Relaxed structures from a DFT study of Ru on Ge's site in GeO2 (P42/mnm)

They can include metastable forms and reference structures, such as a clean host or a free molecule. Learned potentials proposed many of the starting structures, and made any amorphous part.

A periodic cell (Ge47O96Ru, charge +1, net moment 3 μB), relaxed in r2SCAN:
144
Lattice="0 8.8232 8.6103 8.8232 0 -8.6103 0 8.8232 -8.6103" pbc="T T T"
O 7.472 7.472 -14.348
Ge 8.819 8.819 -14.344
Ge 6.617 6.618 -12.914
O 7.964 9.677 -12.912
Ge 6.619 11.028 -12.915
Ge 8.801 4.434 -11.498
O 7.471 7.471 -11.482
Ge 4.433 8.801 -11.498
Ge 8.821 8.821 -11.478
O 5.754 10.173 -11.48
O 7.466 11.886 -11.478
Ge 8.822 13.236 -11.477
O 7.963 5.271 -10.045
Ge 6.617 6.618 -10.045
O 5.271 7.964 -10.045
O 3.579 9.656 -10.045
O 7.963 9.675 -10.045
Ge 6.62 11.025 -10.045
O 5.254 12.375 -10.045
O 7.963 14.095 -10.045
O 7.481 3.062 -8.61
Ge 4.414 4.414 -8.611
Ge 8.801 4.434 -8.592
O 5.763 5.764 -8.608
O 3.062 7.481 -8.61
O 7.471 7.471 -8.608
Ge 4.433 8.801 -8.592
Ge 8.821 8.821 -8.611
O 1.34 10.164 -8.562
O 5.754 10.173 -8.61
O 3.07 11.894 -8.562
O 7.466 11.886 -8.611
Ge 8.822 13.236 -8.613
Ge 4.444 13.268 -8.604
Ge 8.79 17.614 -8.604
O 7.967 0.853 -7.173
Ge 6.616 2.207 -7.174
O 5.27 3.558 -7.177
O 3.558 5.271 -7.177
O 7.966 5.269 -7.163
Ge 2.207 6.616 -7.174
Ge 6.617 6.618 -7.175
O 0.853 7.967 -7.173
O 5.268 7.966 -7.163
O 3.552 9.683 -7.174
O 7.964 9.677 -7.177
Ge 6.619 11.028 -7.174
O 5.267 12.382 -7.173
O 7.966 14.092 -7.177
Ge 6.617 15.441 -7.164
Ge 2.206 11.029 -7.111
O 3.064 3.064 -5.764
O 5.759 1.352 -5.74
O 7.475 3.06 -5.739
Ge 4.416 4.416 -5.746
O 1.352 5.759 -5.74
O 5.762 5.763 -5.741
O 3.059 7.476 -5.739
O 7.472 7.472 -5.741
Ge 4.409 8.826 -5.729
Ge 8.819 8.819 -5.746
O 1.347 10.171 -5.715
O 5.759 10.175 -5.739
O 3.064 11.887 -5.715
O 7.475 11.883 -5.74
Ge 4.416 13.239 -5.734
O 5.762 14.586 -5.738
O 3.552 0.859 -4.305
O 0.859 3.552 -4.305
O 5.267 3.559 -4.306
O 3.559 5.268 -4.306
O 7.966 5.269 -4.302
Ge 2.204 6.619 -4.305
Ge 6.617 6.618 -4.315
O 0.853 7.964 -4.302
O 5.269 7.966 -4.302
O 3.556 9.679 -4.296
O 7.967 9.676 -4.306
Ge 2.206 11.029 -4.28
Ge 6.616 11.03 -4.305
O 0.855 12.38 -4.296
O 5.27 12.382 -4.302
O 3.558 14.094 -4.302
O 7.966 14.092 -4.316
Ge 2.207 15.439 -4.305
O 5.268 16.79 -4.316
O 3.071 3.071 -2.917
Ge 4.444 4.444 -2.875
O 1.349 5.754 -2.87
O 5.768 5.768 -2.87
O 3.062 7.466 -2.868
O 7.466 7.467 -2.87
Ge 4.413 8.822 -2.866
Ge 8.79 8.791 -2.875
O 1.348 10.172 -2.862
O 5.768 10.173 -2.868
O 3.063 11.886 -2.862
O 7.481 11.886 -2.87
Ge 4.414 13.237 -2.868
O 1.349 14.592 -2.868
O 5.763 14.587 -2.871
O 3.062 16.304 -2.87
Ru 2.206 2.206 -1.434
O 0.832 3.579 -1.434
O 3.552 5.255 -1.434
Ge 2.201 6.62 -1.434
Ge 6.617 6.618 -1.434
O 0.851 7.963 -1.434
O 5.271 7.963 -1.434
O 3.559 9.676 -1.434
O 7.98 9.683 -1.434
Ge 2.206 11.029 -1.434
Ge 6.615 11.033 -1.434
O 0.852 12.382 -1.434
O 5.272 12.384 -1.434
O 3.56 14.095 -1.434
Ge 2.21 15.438 -1.434
O 0.86 16.804 -1.434
O 1.349 5.754 0.001
O 5.768 5.768 0.001
O 3.062 7.466 -0.001
O 7.466 7.467 0.001
Ge 4.413 8.822 -0.003
O 1.348 10.172 -0.007
O 5.768 10.173 -0.001
O 3.063 11.886 -0.007
O 1.349 14.592 -0.001
O 0.859 3.552 1.436
O 3.559 5.268 1.437
Ge 2.204 6.619 1.436
O 0.853 7.965 1.433
O 5.269 7.966 1.433
O 3.556 9.679 1.428
Ge 2.206 11.029 1.411
O 0.855 12.38 1.428
O 1.348 10.171 2.846
Ge 0.002 4.409 2.881
O 1.352 5.759 2.871
O 3.059 7.476 2.87
Ge 4.409 8.826 2.86
Ge 0.002 13.232 2.86
Ge 2.206 11.029 4.243
O 0.852 7.967 4.304
O 1.341 10.164 5.693

A periodic cell (Ge47O96Ru, net moment 2 μB), relaxed in r2SCAN:
144
Lattice="0 8.8232 8.6103 8.8232 0 -8.6103 0 8.8232 -8.6103" pbc="T T T"
O 7.465 7.465 -14.341
O 7.969 5.27 -12.914
Ge 6.617 6.618 -12.909
O 5.269 7.969 -12.914
O 7.965 9.681 -12.887
Ge 8.821 4.411 -11.481
O 7.471 7.471 -11.472
Ge 4.41 8.821 -11.481
O 5.758 10.176 -11.475
O 7.47 11.888 -11.475
O 7.966 5.263 -10.043
Ge 6.616 6.616 -10.043
O 5.262 7.966 -10.043
O 3.553 9.68 -10.047
O 7.966 9.68 -10.037
Ge 6.614 11.032 -10.043
O 5.266 12.38 -10.045
O 7.966 14.093 -10.047
O 7.482 3.046 -8.61
Ge 4.411 4.412 -8.61
Ge 8.822 4.407 -8.61
O 5.76 5.761 -8.61
O 3.046 7.482 -8.61
O 7.471 7.471 -8.61
Ge 4.407 8.823 -8.61
O 5.758 10.176 -8.61
O 7.471 11.888 -8.61
Ge 6.614 2.209 -7.166
O 5.267 3.556 -7.176
O 3.556 5.267 -7.176
O 7.966 5.263 -7.177
Ge 2.208 6.615 -7.166
Ge 6.616 6.616 -7.177
O 5.262 7.966 -7.177
O 3.553 9.68 -7.173
O 7.966 9.68 -7.183
Ge 2.221 11.045 -7.162
Ge 6.614 11.032 -7.177
O 5.266 12.38 -7.175
O 7.966 14.093 -7.173
Ge 6.602 15.425 -7.162
O 7.951 0.872 -7.088
O 0.871 7.952 -7.088
O 5.75 1.359 -5.729
O 3.062 3.063 -5.742
O 7.464 3.073 -5.729
Ge 4.411 4.412 -5.739
Ge 8.821 4.411 -5.738
O 1.358 5.75 -5.729
O 5.76 5.761 -5.742
O 3.073 7.465 -5.729
O 7.471 7.471 -5.748
Ge 0 8.823 -5.694
Ge 4.41 8.821 -5.738
O 1.358 10.182 -5.73
O 5.758 10.176 -5.745
O 3.067 11.891 -5.733
O 7.47 11.888 -5.745
Ge 4.411 13.235 -5.739
O 5.756 14.58 -5.733
Ge 6.614 2.209 -4.298
O 5.266 3.557 -4.303
O 3.557 5.266 -4.303
O 7.968 5.27 -4.306
Ge 2.209 6.614 -4.298
Ge 6.617 6.618 -4.311
O 0.857 7.966 -4.277
O 5.269 7.969 -4.306
O 3.554 9.678 -4.304
O 7.965 9.681 -4.333
Ge 2.205 11.029 -4.299
Ge 6.614 11.033 -4.311
O 0.854 12.377 -4.304
O 5.266 12.381 -4.306
O 3.557 14.089 -4.306
O 3.067 3.067 -2.876
Ge 4.411 4.412 -2.871
O 1.352 5.759 -2.865
O 5.756 5.756 -2.876
O 3.065 7.471 -2.865
O 7.465 7.465 -2.879
Ge 0 8.823 -2.851
Ge 4.412 8.826 -2.871
O 1.352 10.175 -2.861
O 5.75 10.182 -2.881
O 3.062 11.886 -2.868
O 7.464 11.896 -2.881
Ge 0.002 13.236 -2.871
Ge 4.411 13.235 -2.871
O 1.358 14.574 -2.881
O 5.761 14.584 -2.868
O 3.073 16.288 -2.881
O 7.951 9.695 -1.521
O 0.871 16.775 -1.521
Ge 2.221 2.221 -1.448
O 0.856 3.553 -1.437
O 3.557 5.267 -1.435
Ge 2.208 6.615 -1.432
Ge 6.602 6.602 -1.448
O 0.857 7.966 -1.427
O 5.27 7.967 -1.437
O 3.56 9.68 -1.433
Ge 2.207 11.031 -1.432
Ge 6.614 11.032 -1.444
O 0.857 12.384 -1.433
O 5.267 12.379 -1.433
O 3.556 14.091 -1.433
Ge 2.208 15.438 -1.444
Ru 0 0 0
O 1.379 1.379 0
O 3.069 3.069 0
Ge 4.411 4.412 0
O 1.352 5.758 0
O 5.754 5.754 0
O 7.444 7.444 0
O 3.065 7.471 0
Ge 0 8.823 0
Ge 4.416 8.824 0
O 1.352 10.175 0
O 5.777 10.165 0
O 3.062 11.886 0
Ge 0 13.24 0
O 1.341 14.6 0
O 0.856 3.553 1.438
O 3.557 5.267 1.436
Ge 2.208 6.615 1.433
O 0.857 7.966 1.428
O 5.27 7.967 1.438
O 3.56 9.68 1.433
Ge 2.207 11.031 1.433
O 0.857 12.384 1.433
O 1.352 5.759 2.866
O 3.065 7.471 2.866
Ge 0 8.823 2.852
Ge 4.412 8.826 2.872
O 1.352 10.175 2.862
Ge 0.002 13.236 2.872
Ge 2.209 6.614 4.299
O 0.857 7.966 4.277
O 3.554 9.678 4.305
Ge 2.205 11.029 4.3
O 0.854 12.377 4.304
Ge 0 8.823 5.695
O 1.358 10.182 5.731

A periodic cell (Ge47O96Ru, charge -1, net moment 1 μB), relaxed in r2SCAN:
144
Lattice="0 8.8232 8.6103 8.8232 0 -8.6103 0 8.8232 -8.6103" pbc="T T T"
O 7.465 7.472 -14.345
Ge 8.814 8.832 -14.347
O 7.961 9.685 -12.913
Ge 8.822 4.411 -11.473
O 7.477 7.47 -11.48
Ge 4.412 8.825 -11.486
O 5.764 10.176 -11.484
O 7.47 11.882 -11.484
Ge 8.822 13.234 -11.486
O 5.296 7.987 -10.064
O 3.575 9.708 -10.064
O 7.938 14.071 -10.064
O 7.966 5.268 -10.04
Ge 6.617 6.623 -10.046
O 7.967 9.679 -10.046
Ge 6.617 11.029 -10.043
O 5.267 12.379 -10.046
O 3.095 7.507 -8.73
O 7.474 3.063 -8.613
Ge 8.82 4.409 -8.608
O 5.77 5.763 -8.614
O 7.474 7.476 -8.607
Ge 4.399 8.811 -8.622
Ge 8.822 8.824 -8.609
O 5.761 10.173 -8.609
O 3.064 11.886 -8.607
O 7.474 11.886 -8.609
Ge 4.412 13.234 -8.609
O 5.761 14.582 -8.607
O 7.946 0.877 -7.175
Ge 6.617 2.206 -7.174
O 5.288 3.535 -7.174
O 3.604 5.219 -7.174
O 7.966 5.268 -7.174
Ru 2.205 6.618 -7.174
Ge 6.608 6.623 -7.174
O 0.807 8.016 -7.174
O 5.259 7.964 -7.174
O 3.552 9.671 -7.174
O 7.967 9.679 -7.174
Ge 2.21 11.021 -7.174
Ge 6.617 11.029 -7.174
O 5.267 12.379 -7.175
O 7.975 14.094 -7.174
Ge 6.626 15.436 -7.174
O 5.76 1.349 -5.736
O 3.06 3.054 -5.735
O 7.474 3.063 -5.735
Ge 4.42 4.403 -5.736
Ge 8.82 4.409 -5.741
O 5.77 5.763 -5.735
O 7.474 7.476 -5.742
Ge 4.399 8.811 -5.727
Ge 8.822 8.824 -5.74
O 1.351 10.182 -5.735
O 5.761 10.173 -5.74
O 3.064 11.886 -5.742
O 7.474 11.886 -5.74
Ge 4.412 13.234 -5.74
O 5.761 14.582 -5.742
O 1.316 5.728 -5.619
O 3.095 7.507 -5.619
Ge 6.617 2.206 -4.304
O 5.273 3.55 -4.303
O 3.568 5.255 -4.294
O 7.966 5.268 -4.309
Ge 2.205 6.618 -4.284
Ge 6.617 6.623 -4.303
O 0.843 7.98 -4.294
O 5.296 7.988 -4.285
O 3.575 9.708 -4.285
O 7.967 9.679 -4.303
Ge 2.211 11.029 -4.303
Ge 6.617 11.029 -4.306
O 0.856 12.378 -4.309
O 5.267 12.379 -4.303
O 3.558 14.089 -4.311
O 7.939 14.071 -4.285
Ge 6.618 15.435 -4.303
O 5.268 16.791 -4.309
O 3.058 3.066 -2.87
Ge 4.411 4.412 -2.87
O 5.757 5.765 -2.87
O 7.477 7.47 -2.869
Ge 0 8.823 -2.87
Ge 4.413 8.825 -2.863
O 1.353 10.17 -2.87
O 5.764 10.176 -2.865
O 3.058 11.889 -2.869
O 7.47 11.882 -2.865
Ge 4.411 13.235 -2.869
O 1.349 14.584 -2.896
O 5.757 14.589 -2.869
O 3.062 16.297 -2.896
O 1.349 5.761 -2.842
O 3.062 7.474 -2.842
O 0.836 12.351 -1.453
Ge 2.205 15.441 -1.455
Ge 2.211 2.205 -1.436
O 0.856 3.555 -1.43
O 3.558 5.265 -1.428
Ge 2.205 6.618 -1.424
Ge 6.618 6.612 -1.436
O 0.853 7.97 -1.428
O 5.269 7.967 -1.43
O 3.555 9.681 -1.43
O 7.961 9.685 -1.436
Ge 2.2 11.03 -1.436
Ge 6.617 11.029 -1.435
O 5.273 12.373 -1.436
O 3.568 14.078 -1.445
O 0.843 16.803 -1.445
O 1.316 14.551 -0.119
O 1.351 1.358 -0.004
O 1.349 5.762 0.007
O 3.061 7.474 0.007
O 7.465 7.472 -0.004
Ge 4.414 8.827 0.003
Ge 8.814 8.832 -0.002
O 1.347 10.173 0.003
O 5.76 10.172 -0.003
O 3.06 11.877 -0.004
Ge 0.012 13.248 -0.012
Ge 4.42 13.226 -0.002
O 0.856 3.555 1.436
O 3.556 5.267 1.436
Ge 2.205 6.618 1.436
O 0.855 7.968 1.436
O 5.268 7.967 1.436
O 3.555 9.68 1.436
Ge 2.2 11.038 1.436
O 0.859 12.387 1.436
O 1.349 5.762 2.865
O 3.061 7.474 2.865
Ge 4.414 8.827 2.869
O 1.347 10.173 2.869
Ge 0.012 13.248 2.884
Ge 2.205 6.618 4.296
O 0.853 7.97 4.299
O 3.555 9.681 4.301
Ge 2.2 11.03 4.308
O 0.836 12.351 4.325
Ge 0 8.823 5.742
O 1.353 10.17 5.742
